Relaxed structures: RhNiSi3Ge

The Ge and Si atoms of RhNiSi3Ge were arranged in different patterns on the sites that they share. All patterns used one cell of 12 atoms with 8 of these sites, and the atoms and the lattice relaxed.

RhNiSi3Ge (Cm), relaxed in r2SCAN (VASP):
{"group": "Cm", "cell": {"a": 6.767, "b": 3.926, "c": 6.92, "beta": 108.89}, "sites": [["Ge", "2a", 0.1196, 0, 0.3649], ["Ni", "2a", 0.4989, 0.5, 0.0013], ["Rh", "2a", 0.004, 0.5, 0.5167], ["Si", "2a", 0.1262, 0.5, 0.8846], ["Si", "2a", 0.3725, 0, 0.1206], ["Si", "2a", 0.3815, 0.5, 0.6479]]}

RhNiSi3Ge (Cm), relaxed in PBEsol (GPAW):
{"group": "Cm", "cell": {"a": 6.773, "b": 3.941, "c": 6.91, "beta": 108.98}, "sites": [["Ge", "2a", 0.1194, 0, 0.3667], ["Ni", "2a", 0.4992, 0.5, 0.0015], ["Rh", "2a", 0.0035, 0.5, 0.5156], ["Si", "2a", 0.1263, 0.5, 0.8857], ["Si", "2a", 0.3728, 0, 0.1202], ["Si", "2a", 0.3816, 0.5, 0.6464]]}

RhNiSi3Ge (P2/m), relaxed in PBEsol (GPAW):
{"group": "P2/m", "cell": {"a": 6.789, "b": 3.954, "c": 6.879, "beta": 109.09}, "sites": [["Ge", "2m", 0.3798, 0, 0.1386], ["Ni", "1f", 0, 0.5, 0.5], ["Ni", "1g", 0.5, 0, 0.5], ["Rh", "1a", 0, 0, 0], ["Rh", "1e", 0.5, 0.5, 0], ["Si", "2m", 0.1233, 0, 0.3813], ["Si", "2n", 0.118, 0.5, 0.8623], ["Si", "2n", 0.3702, 0.5, 0.6159]]}

RhNiSi3Ge (P21/m), relaxed in PBEsol (GPAW):
{"group": "P2_1/m", "cell": {"a": 6.801, "b": 3.944, "c": 6.889, "beta": 109.26}, "sites": [["Ge", "2e", 0.3676, 0.25, 0.8653], ["Ni", "2e", 0.2482, 0.25, 0.4983], ["Rh", "2e", 0.243, 0.75, 0.0157], ["Si", "2e", 0.1214, 0.75, 0.6219], ["Si", "2e", 0.1271, 0.25, 0.1408], ["Si", "2e", 0.3754, 0.75, 0.3888]]}
